Relaxed point defects in TmCuW2O8 (P2/c)

Each is one defect in a periodic cell, named by the atoms that it adds and removes. Nearby atoms may have rearranged, and its site needn't be the most stable one. Unless it was free, the lattice is the bulk crystal's, which may come from another functional.

One interstitial N atom (Cu8NO64Tm8W16, charge +1), loosely relaxed in HSE06:
97
Lattice="0.5577 5.8457 9.8354 -0.5577 5.8457 -9.8354 -9.9564 5.8457 0.0703" pbc="T T T"
O -5.405 9.121 -8.591
Tm -1.601 6.944 -7.404
Cu -9.117 10.456 -7.365
O -0.827 5.108 -6.253
O -5.802 10.98 -6.169
O -3.268 6.692 -5.955
O -7.91 9.264 -6.025
O -3.042 9.334 -5.958
O -8.304 12.533 -5.986
O -0.633 8.139 -5.853
O -5.521 8.186 -5.745
W -1.511 3.966 -5.071
W -6.479 9.848 -4.968
W -3.953 7.759 -4.712
W -8.992 13.577 -4.717
O -9.864 9.406 -3.943
O -4.903 9.453 -3.882
O -2.139 5.073 -3.814
O -7.467 8.287 -3.796
O -2.474 8.346 -3.752
O -7.187 10.955 -3.768
O -4.634 6.601 -3.536
O -9.656 12.416 -3.547
Tm -3.815 4.746 -2.451
Cu -6.388 7.037 -2.501
Cu -1.375 7.092 -2.482
Tm -8.843 10.562 -2.395
Tm -3.839 10.659 -2.437
Cu -6.425 12.95 -2.432
O -8.047 6.486 -1.307
O -3.035 6.575 -1.297
O -3.092 12.424 -1.282
O -0.304 8.285 -1.156
O -5.651 10.762 -1.159
O -0.645 10.902 -1.167
O -8.078 12.403 -1.244
O -0.349 2.286 -1.055
O -0.562 4.933 -1.061
O -5.495 4.989 -1.049
O -5.305 8.145 -1.009
O -7.858 9.212 -1.003
O -5.305 14.041 -1.018
O -2.899 3.539 -0.867
O -2.918 9.399 -0.896
O -7.832 15.26 -0.913
W -8.763 7.601 -0.119
W -3.716 7.671 -0.074
W -3.797 13.525 -0.075
W -8.792 13.581 -0.097
W -6.196 9.592 0.064
W -1.275 9.824 0.109
W -6.257 3.924 0.153
W -1.288 3.878 0.173
O -2.229 2.242 1.007
O -7.181 7.997 0.976
O -2.151 8.113 0.958
O -7.224 13.969 0.981
O -9.366 6.47 1.136
O -4.335 6.53 1.146
O -9.496 12.515 1.128
O -9.729 15.151 1.116
O -4.792 9.131 1.195
N -7.616 10.574 1.187
O -4.388 12.395 1.172
O -6.866 5.095 1.348
O -9.81 9.072 1.25
O -1.938 10.958 1.311
O -1.911 5.06 1.352
O -6.504 11.159 1.355
Cu -3.624 10.481 2.44
Cu -3.621 4.569 2.461
Tm -6.039 6.927 2.492
Tm -1.147 6.93 2.497
Tm -5.995 13.102 2.519
Cu -8.677 10.208 2.593
O -0.249 5.081 3.583
O -5.267 11.04 3.641
O -2.461 9.288 3.82
O -7.712 12.514 3.792
O -2.821 6.65 3.861
O -0.052 8.127 3.948
O -7.475 9.362 3.85
O -5.069 8.175 4.016
W -0.983 3.985 4.816
W -5.938 9.878 4.802
W -3.467 7.772 5.088
W -8.39 13.58 5.057
O -9.35 9.406 5.924
O -4.358 9.472 5.877
O -1.602 5.143 6.019
O -6.951 8.318 6.047
O -1.97 8.3 6.051
O -6.6 10.951 6.06
O -9.064 12.421 6.227
O -4.151 6.637 6.28
Cu -0.828 7.093 7.317
Tm -8.31 10.578 7.406

One interstitial N atom (Cu8NO64Tm8W16, atomic moments summing to 0.9 μB), loosely relaxed in HSE06:
97
Lattice="0.5577 5.8457 9.8354 -0.5577 5.8457 -9.8354 -9.9564 5.8457 0.0703" pbc="T T T"
O -5.402 9.116 -8.594
Tm -1.581 6.969 -7.416
Cu -9.117 10.479 -7.37
O -0.828 5.12 -6.248
O -5.804 10.986 -6.186
O -3.263 6.692 -5.975
O -7.938 9.284 -6.018
O -3.038 9.331 -5.975
O -8.291 12.535 -5.985
O -0.624 8.144 -5.853
O -5.536 8.173 -5.774
W -1.506 3.972 -5.07
W -6.483 9.844 -4.997
W -3.961 7.755 -4.736
W -8.977 13.582 -4.714
O -9.86 9.41 -3.935
O -4.901 9.447 -3.915
O -2.139 5.074 -3.81
O -7.465 8.279 -3.803
O -2.483 8.332 -3.767
O -7.181 10.945 -3.784
O -4.637 6.595 -3.558
O -9.661 12.417 -3.553
Cu -6.381 7.041 -2.489
Cu -1.374 7.098 -2.476
Tm -3.808 4.769 -2.439
Tm -8.822 10.567 -2.386
Tm -3.868 10.633 -2.432
Cu -6.406 12.915 -2.411
O -8.053 6.465 -1.314
O -3.031 6.587 -1.295
O -8.095 12.426 -1.258
O -3.098 12.416 -1.293
O -0.3 8.306 -1.158
O -5.68 10.746 -1.204
O -0.658 10.909 -1.157
O -0.349 2.273 -1.062
O -0.554 4.921 -1.072
O -5.488 4.984 -1.04
O -5.297 8.134 -1.015
O -7.873 9.184 -1.015
O -5.316 14.024 -1.002
O -2.897 3.535 -0.873
O -2.923 9.406 -0.891
O -7.829 15.269 -0.902
W -8.758 7.59 -0.128
W -3.744 7.684 -0.08
W -3.789 13.522 -0.082
W -8.794 13.588 -0.092
W -6.245 9.645 0.096
W -1.284 9.826 0.122
W -6.254 3.926 0.165
W -1.276 3.869 0.173
O -2.223 2.246 1
O -7.181 7.978 0.951
O -2.163 8.132 0.967
O -7.24 13.988 1
O -9.358 6.454 1.135
N -7.634 10.589 1.111
O -9.516 12.524 1.116
O -9.734 15.156 1.125
O -4.328 6.529 1.156
O -4.819 9.125 1.202
O -4.322 12.397 1.19
O -1.901 5.059 1.344
O -9.828 9.041 1.259
O -1.934 10.966 1.323
O -6.439 11.228 1.288
O -6.855 5.105 1.355
Cu -3.618 4.584 2.448
Cu -3.639 10.49 2.436
Tm -1.154 6.936 2.489
Tm -6.029 6.967 2.48
Tm -6.004 13.034 2.487
Cu -8.664 10.247 2.594
O -0.266 5.106 3.596
O -5.254 11.033 3.691
O -2.461 9.296 3.831
O -7.714 12.519 3.801
O -2.82 6.654 3.862
O -0.056 8.132 3.949
O -7.462 9.343 3.898
O -5.059 8.173 4.037
W -0.981 3.983 4.806
W -5.937 9.868 4.833
W -3.46 7.77 5.101
W -8.393 13.581 5.064
O -9.35 9.406 5.924
O -4.349 9.456 5.912
O -1.61 5.119 6.03
O -6.95 8.293 6.09
O -1.955 8.291 6.051
O -6.599 10.937 6.102
O -9.068 12.417 6.229
O -4.142 6.624 6.283
Cu -0.835 7.068 7.324
Tm -8.326 10.563 7.421

One interstitial N atom (Cu8NO64Tm8W16, charge -1), loosely relaxed in HSE06:
97
Lattice="0.5577 5.8457 9.8354 -0.5577 5.8457 -9.8354 -9.9564 5.8457 0.0703" pbc="T T T"
Tm -1.61 6.978 -7.411
Cu -9.078 10.628 -7.398
O -0.9 5.121 -6.233
O -5.791 10.938 -6.151
O -3.327 6.633 -6.023
O -2.983 9.242 -6.024
O -7.994 9.287 -5.99
O -5.59 8.12 -5.825
O -0.585 8.089 -5.815
O -8.225 12.452 -5.843
W -1.536 3.951 -5.067
W -6.505 9.791 -4.989
W -3.978 7.725 -4.771
W -8.96 13.551 -4.655
O -9.873 9.418 -3.954
O -4.887 9.401 -3.938
O -2.178 5.034 -3.795
O -7.481 8.23 -3.779
O -2.487 8.247 -3.8
O -7.187 10.84 -3.717
O -4.67 6.581 -3.588
O -9.636 12.395 -3.483
Tm -3.881 4.75 -2.456
Cu -6.369 7.079 -2.386
Cu -1.388 7.06 -2.438
Tm -3.817 10.607 -2.439
Cu -6.353 12.883 -2.397
Tm -8.896 10.488 -2.33
O -3.077 6.551 -1.292
O -0.732 10.756 -1.298
O -3.029 12.449 -1.309
O -0.185 2.648 -1.197
O -8.052 6.625 -1.228
O -8.018 12.387 -1.237
O -5.572 5.079 -1.123
O -0.575 5.21 -1.06
O -0.252 8.196 -1.09
O -5.513 10.877 -1.079
O -2.799 3.585 -0.972
O -5.247 8.217 -1.03
O -2.873 9.358 -0.927
O -7.81 15.261 -0.905
O -7.758 9.395 -0.832
W -3.731 7.715 -0.11
W -8.695 13.577 -0.095
W -3.722 13.577 -0.099
W -8.669 7.772 0.022
W -6.164 3.932 0.121
W -1.212 3.964 0.056
W -1.243 9.792 0.131
W -6.154 9.815 0.211
O -0.093 0.657 0.512
O -2.18 2.318 0.949
O -2.089 8.109 0.933
O -7.016 8.16 1.042
O -7.073 13.977 0.965
O -4.651 3.417 1.09
O -4.654 9.296 1.142
O -4.425 12.467 1.1
O -9.655 15.211 1.106
O -4.338 6.651 1.197
O -9.716 9.21 1.189
O -9.332 12.54 1.215
O -1.867 5.067 1.323
O -1.991 10.899 1.31
O -6.705 5.065 1.365
O -6.873 10.965 1.378
N -8.934 6.603 1.524
Cu -3.561 4.578 2.472
Tm -6.068 6.903 2.526
Tm -1.111 6.882 2.455
Cu -8.555 10.405 2.504
Cu -3.591 10.47 2.52
Tm -6.089 12.793 2.501
O -0.259 5.079 3.592
O -5.273 10.95 3.642
O -2.784 6.62 3.84
O -2.483 9.259 3.835
O -0.074 8.122 3.945
O -7.442 9.257 3.88
O -7.77 12.475 3.852
O -5.04 8.116 4.019
W -0.934 3.936 4.785
W -5.954 9.798 4.827
W -3.439 7.719 5.086
W -8.426 13.586 5.087
O -9.305 9.422 5.948
O -4.345 9.405 5.883
O -1.632 5.052 5.98
O -1.942 8.24 6.035
O -6.907 8.274 6.115
O -6.61 10.909 6.062
O -4.127 6.571 6.269
O -9.117 12.455 6.281
Cu -0.762 7.159 7.458
Tm -8.291 10.666 7.458
O -4.639 8.293 8.724

One interstitial N atom (Cu8NO64Tm8W16, charge -2, atomic moments summing to 0.9 μB), loosely relaxed in HSE06:
97
Lattice="0.5577 5.8457 9.8354 -0.5577 5.8457 -9.8354 -9.9564 5.8457 0.0703" pbc="T T T"
Tm -1.808 7.049 -7.302
Cu -9.108 10.576 -7.282
O -5.845 10.912 -6.289
O -0.894 5.089 -6.226
O -2.915 9.064 -6.133
O -3.466 6.491 -6.012
O -8.039 9.244 -6.009
O -8.202 12.468 -6.008
O -5.65 8.051 -5.897
O -0.544 8.066 -5.875
W -1.524 3.884 -5.08
W -6.51 9.752 -5.113
W -4.047 7.681 -4.779
W -8.907 13.51 -4.76
O -4.835 9.423 -4.141
O -2.494 8.108 -3.88
O -9.879 9.38 -3.927
O -2.215 4.974 -3.843
O -7.47 8.197 -3.787
O -7.141 10.811 -3.812
O -4.751 6.602 -3.558
O -9.62 12.37 -3.574
Tm -3.865 4.85 -2.444
Cu -1.35 7.148 -2.408
Tm -8.804 10.553 -2.396
Tm -3.996 10.554 -2.4
Cu -6.434 12.86 -2.291
Cu -6.249 7.361 -1.716
O -4.866 8.734 -1.579
O -3.115 12.402 -1.293
O -0.611 5.084 -1.185
O -3.086 6.638 -1.237
O -0.187 8.415 -1.174
O -0.598 11.063 -1.151
O -8.148 12.401 -1.196
O -0.294 2.45 -1.068
O -5.557 5.047 -1.087
O -8.05 6.604 -1.138
O -2.884 3.564 -0.981
O -5.698 11.022 -1.031
O -5.281 14.087 -1.046
O -7.782 9.314 -0.929
O -2.716 9.494 -0.947
O -7.768 15.247 -0.918
W -3.709 7.896 -0.104
W -3.771 13.566 -0.116
W -1.281 3.971 0.048
W -8.759 13.624 -0.04
N -5.638 7.568 0.111
W -8.787 7.757 0.08
W -6.126 9.679 0.124
W -6.207 3.947 0.16
W -1.179 9.955 0.16
O -2.178 2.303 0.909
O -1.984 8.315 0.906
O -7.129 13.958 0.995
O -4.695 3.458 1.105
O -4.518 9.547 1.059
O -9.577 15.309 1.089
O -9.531 6.625 1.233
O -9.784 9.311 1.163
O -4.406 12.507 1.164
O -9.541 12.629 1.204
O -6.871 5.117 1.335
O -1.917 5.081 1.291
O -7.475 8.284 1.311
O -1.905 11.071 1.341
O -6.876 10.814 1.359
O -3.806 6.884 1.517
Tm -5.896 6.949 2.288
Cu -3.569 4.581 2.458
Tm -1.425 6.95 2.455
Cu -8.572 10.369 2.493
Tm -6.161 12.619 2.453
Cu -3.574 10.533 2.57
O -0.332 5.069 3.608
O -5.302 10.917 3.697
O -2.44 9.124 3.786
O -7.788 12.424 3.878
O -2.824 6.472 4.029
O -5.033 8.111 4.031
O -0.082 8.056 3.963
O -7.47 9.286 3.962
W -0.94 3.88 4.778
W -5.955 9.765 4.894
W -8.425 13.533 5.119
W -3.481 7.683 5.158
O -9.319 9.371 5.921
O -4.326 9.407 5.941
O -1.704 4.891 6.019
O -6.887 8.189 6.097
O -1.946 8.188 6.057
O -6.61 10.854 6.145
O -4.211 6.582 6.347
O -9.109 12.395 6.305
Cu -0.83 7.035 7.446
Tm -8.329 10.575 7.472

One interstitial N atom (Cu8NO64Tm8W16, charge -3), loosely relaxed in HSE06:
97
Lattice="0.5577 5.8457 9.8354 -0.5577 5.8457 -9.8354 -9.9564 5.8457 0.0703" pbc="T T T"
O -5.29 9.243 -8.68
Tm -1.389 6.877 -7.401
Cu -8.95 10.742 -6.75
N -9.153 12.664 -6.625
O -1.014 4.993 -6.233
O -5.873 10.911 -6.178
O -3.225 6.749 -6.053
O -8.022 9.196 -6.023
O -0.909 8.289 -5.863
O -3.18 9.459 -5.884
O -5.596 8.1 -5.841
W -1.578 3.876 -4.982
W -6.536 9.744 -4.996
O -7.366 12.768 -4.988
W -8.981 13.537 -5.011
W -3.953 7.784 -4.816
O -7.471 8.148 -3.87
O -9.857 9.363 -3.937
O -4.975 9.386 -3.918
O -2.142 5.022 -3.724
O -2.57 8.389 -3.734
O -7.214 10.718 -3.685
O -9.694 12.466 -3.666
O -4.578 6.59 -3.625
Cu -1.385 7.195 -2.573
Cu -6.468 13.107 -2.6
Cu -6.277 7.069 -2.524
Tm -3.878 10.589 -2.474
Tm -9.009 10.746 -2.454
Tm -3.866 4.803 -2.404
O -7.998 6.604 -1.433
O -3.061 12.398 -1.293
O -8.035 12.477 -1.306
O -0.274 2.491 -1.243
O -3.144 6.58 -1.243
O -0.503 10.719 -1.177
O -5.617 4.95 -1.099
O -0.662 5.079 -1.077
O -0.326 8.117 -1.081
O -5.303 8.26 -1.105
O -5.558 10.913 -1.098
O -7.856 9.489 -0.99
O -5.261 14.028 -1.035
O -2.881 3.547 -0.912
O -2.881 9.394 -0.936
O -7.91 15.256 -0.78
W -8.719 7.731 -0.265
W -3.855 7.724 -0.059
W -8.756 13.546 -0.065
W -3.744 13.544 -0.108
W -1.267 9.747 0.096
W -6.268 9.809 0.106
W -6.251 3.909 0.222
W -1.262 3.929 0.159
O -9.509 6.558 0.773
O -2.122 2.248 0.945
O -7.184 8.112 0.893
O -2.251 8.103 0.963
O -7.135 13.927 1.018
O -9.712 9.233 1.135
O -4.756 9.312 1.069
O -4.569 6.679 1.181
O -9.349 12.362 1.152
O -4.388 12.45 1.151
O -9.823 14.945 1.215
O -1.944 5.09 1.334
O -6.916 10.947 1.318
O -1.911 10.931 1.258
O -6.857 5.108 1.358
Tm -1.07 6.988 2.397
Cu -3.648 4.663 2.477
Cu -8.587 10.457 2.509
Cu -3.617 10.464 2.465
Tm -6.074 12.717 2.516
Tm -6.35 6.936 2.686
O -0.336 5.203 3.576
O -5.292 10.949 3.627
O -2.782 6.633 3.779
O -2.515 9.263 3.83
O -7.845 12.44 3.769
O -4.975 8.248 3.934
O -7.432 9.296 3.876
O -0.11 8.088 3.984
W -1.002 4.06 4.785
W -3.489 7.74 4.98
W -5.968 9.878 4.962
W -8.442 13.51 5.074
O -9.38 9.433 5.855
O -4.329 9.476 5.905
O -1.979 8.244 6.009
O -6.529 11.271 5.951
O -1.624 5.164 6.101
O -4.177 6.614 6.201
O -6.948 8.853 6.334
O -9.104 12.359 6.254
Cu -0.832 6.985 7.334
Tm -8.129 10.475 7.289

One interstitial F atom (Cu8FO64Tm8W16, charge -1), loosely relaxed in r2SCAN:
97
Lattice="0.5577 5.8457 9.8354 -0.5577 5.8457 -9.8354 -9.9564 5.8457 0.0703" pbc="T T T"
O -5.276 9.239 -8.67
Tm -1.712 6.964 -7.329
Cu -9.072 10.559 -7.303
O -0.815 5.066 -6.289
O -5.801 10.916 -6.262
O -3.382 6.527 -5.978
O -8.017 9.248 -6.049
O -3.006 9.176 -6.026
O -8.205 12.516 -6.048
O -5.606 8.087 -5.851
O -0.589 8.115 -5.88
W -1.536 3.901 -5.115
W -6.525 9.777 -5.061
W -4.002 7.705 -4.756
W -8.925 13.567 -4.787
O -9.88 9.378 -3.972
O -4.898 9.416 -4.008
O -2.169 5.033 -3.863
O -7.481 8.192 -3.827
O -2.474 8.154 -3.786
O -7.206 10.852 -3.788
O -9.667 12.43 -3.592
O -4.744 6.639 -3.497
Tm -3.803 4.85 -2.428
Cu -1.385 7.139 -2.379
Cu -6.341 7.189 -2.384
Tm -8.953 10.61 -2.438
Tm -4.039 10.5 -2.336
Cu -6.479 12.869 -2.324
O -7.967 6.653 -1.267
O -3.054 12.382 -1.301
O -5.572 4.868 -1.179
O -0.712 5.129 -1.165
O -3.095 6.699 -1.199
O -0.25 8.384 -1.182
O -5.09 8.698 -1.219
O -0.572 11.078 -1.19
O -8.15 12.415 -1.246
O -0.244 2.472 -1.149
O -7.803 9.473 -0.956
O -5.668 11.18 -1.005
O -5.295 13.968 -1.001
O -2.888 3.533 -0.94
O -2.787 9.495 -0.885
O -7.814 15.227 -0.916
W -8.708 7.768 -0.051
W -3.744 13.527 -0.105
W -3.683 7.899 0.02
W -8.798 13.598 -0.046
W -1.249 3.943 0.105
W -6.258 9.894 0.12
W -1.151 9.96 0.12
W -6.223 3.892 0.161
F -5.375 6.813 0.178
O -2.105 2.259 0.936
O -1.945 8.286 0.868
O -7.196 8.23 1.034
O -7.166 13.927 0.997
O -9.665 9.365 1.138
O -9.581 15.309 1.1
O -9.426 6.66 1.162
O -4.774 9.295 1.183
O -4.343 12.43 1.204
O -9.57 12.575 1.199
O -1.969 4.994 1.37
O -6.89 5.08 1.35
O -6.969 10.965 1.396
O -1.935 11.014 1.357
O -3.676 6.962 1.693
Tm -5.855 6.942 2.337
Cu -3.602 4.516 2.489
Tm -1.455 6.911 2.476
Cu -3.592 10.494 2.487
Tm -6.087 12.764 2.488
Cu -8.619 10.559 2.559
O -0.339 5.1 3.625
O -5.238 10.934 3.622
O -2.475 9.175 3.763
O -7.804 12.399 3.808
O -0.116 8.055 3.924
O -7.467 9.335 3.887
O -2.797 6.477 4.118
O -5.045 8.093 4.063
W -0.975 3.937 4.837
W -5.932 9.8 4.835
W -8.451 13.525 5.06
W -3.489 7.694 5.222
O -9.312 9.416 5.923
O -4.322 9.455 5.94
O -1.712 4.95 6.113
O -6.906 8.242 6.099
O -1.937 8.234 6.1
O -6.601 10.928 6.064
O -9.144 12.408 6.286
O -4.242 6.594 6.416
Cu -0.832 6.982 7.408
Tm -8.262 10.593 7.429

One interstitial F atom (Cu8FO64Tm8W16, charge -1), relaxed in HSE06:
97
Lattice="0.5577 5.8457 9.8354 -0.5577 5.8457 -9.8354 -9.9564 5.8457 0.0703" pbc="T T T"
O -5.285 9.224 -8.681
Tm -1.717 6.97 -7.324
Cu -9.07 10.539 -7.297
O -0.857 5.076 -6.269
O -5.837 10.934 -6.236
O -8.194 12.544 -6.052
O -3.386 6.544 -5.974
O -8 9.229 -6.038
O -2.992 9.157 -6.016
O -0.582 8.12 -5.879
O -5.598 8.094 -5.846
W -1.538 3.899 -5.11
W -6.523 9.774 -5.061
W -4.003 7.705 -4.758
W -8.923 13.57 -4.796
O -9.886 9.374 -3.978
O -4.902 9.407 -4.013
O -2.176 5.015 -3.863
O -7.491 8.201 -3.841
O -2.486 8.163 -3.804
O -7.207 10.827 -3.791
O -9.627 12.41 -3.625
O -4.713 6.621 -3.521
Tm -3.807 4.838 -2.43
Cu -6.338 7.218 -2.366
Cu -1.38 7.163 -2.378
Tm -8.952 10.605 -2.438
Tm -4.039 10.498 -2.334
Cu -6.489 12.903 -2.332
O -3.084 12.367 -1.27
O -5.564 4.859 -1.169
O -0.714 5.105 -1.169
O -8.009 6.632 -1.238
O -3.134 6.685 -1.169
O -0.235 8.397 -1.166
O -5.066 8.707 -1.205
O -0.567 11.048 -1.186
O -8.187 12.396 -1.219
O -0.232 2.488 -1.14
O -7.799 9.461 -0.955
O -5.672 11.163 -1.007
O -5.282 13.976 -0.99
O -2.885 3.526 -0.933
O -2.783 9.483 -0.88
O -7.804 15.218 -0.911
W -3.745 13.528 -0.099
W -8.714 7.768 -0.047
W -3.683 7.897 0.025
W -8.793 13.6 -0.043
W -1.251 3.944 0.1
W -6.257 9.888 0.104
W -1.149 9.952 0.119
W -6.221 3.887 0.159
F -5.376 6.834 0.181
O -2.11 2.271 0.932
O -1.947 8.286 0.86
O -7.203 8.238 1.026
O -7.166 13.929 0.988
O -9.677 9.356 1.119
O -9.583 15.302 1.082
O -9.433 6.685 1.165
O -4.794 9.272 1.165
O -4.341 12.448 1.206
O -9.576 12.609 1.202
O -1.936 5.022 1.34
O -6.854 5.085 1.329
O -1.901 11.031 1.33
O -6.925 10.971 1.368
O -3.675 6.981 1.688
Tm -5.846 6.952 2.332
Cu -3.598 4.494 2.493
Tm -1.462 6.923 2.48
Cu -3.591 10.458 2.488
Tm -6.085 12.769 2.487
Cu -8.621 10.537 2.557
O -5.269 10.95 3.646
O -0.38 5.114 3.651
O -2.459 9.156 3.779
O -7.796 12.425 3.81
O -0.109 8.063 3.934
O -7.454 9.329 3.898
O -2.806 6.494 4.114
O -5.041 8.106 4.072
W -0.975 3.933 4.839
W -5.935 9.804 4.839
W -8.449 13.527 5.058
W -3.492 7.695 5.22
O -9.319 9.408 5.916
O -4.33 9.449 5.936
O -1.72 4.928 6.107
O -6.922 8.266 6.08
O -1.956 8.251 6.087
O -6.597 10.914 6.07
O -9.108 12.392 6.26
O -4.21 6.584 6.403
Cu -0.833 7.008 7.407
Tm -8.263 10.58 7.43
